Relaxed surfaces of CaIn2Nb3 (P4/mmm)

Miller indices refer to the conventional cell with roughly a = 3.5 Å, c = 10.4 Å. A slab's termination, or an adsorbate's site, needn't be the most stable one. Unless it was free, the lattice is the bulk crystal's, which may come from another functional.

A (001) slab (1 Ca, 2 In and 3 Nb atoms), relaxed in r2SCAN with the first 2 atoms held:
6
Lattice="3.4241 0 0 0 3.4241 0 0 0 23.7993" pbc="T T F"
Nb 1.712 1.712 10.774
Nb 0 0 12.224
In 1.712 1.712 7.569
Nb 0 0 9.264
In 1.712 1.712 14.004
Ca 0 0 16.146

A (001) slab (2 Ca, 4 In and 6 Nb atoms), relaxed in r2SCAN:
12
Lattice="4.8424 0 0 0 4.8424 0 0 0 26.0507" pbc="T T F"
Ca 0 0 7.662
In 2.421 0 9.733
In 0 2.421 9.733
Nb 0 0 11.557
Nb 2.421 2.421 11.591
Nb 2.421 0 13.025
Nb 0 2.421 13.025
Nb 0 0 14.459
Nb 2.421 2.421 14.494
In 2.421 0 16.318
In 0 2.421 16.318
Ca 2.421 2.421 18.388
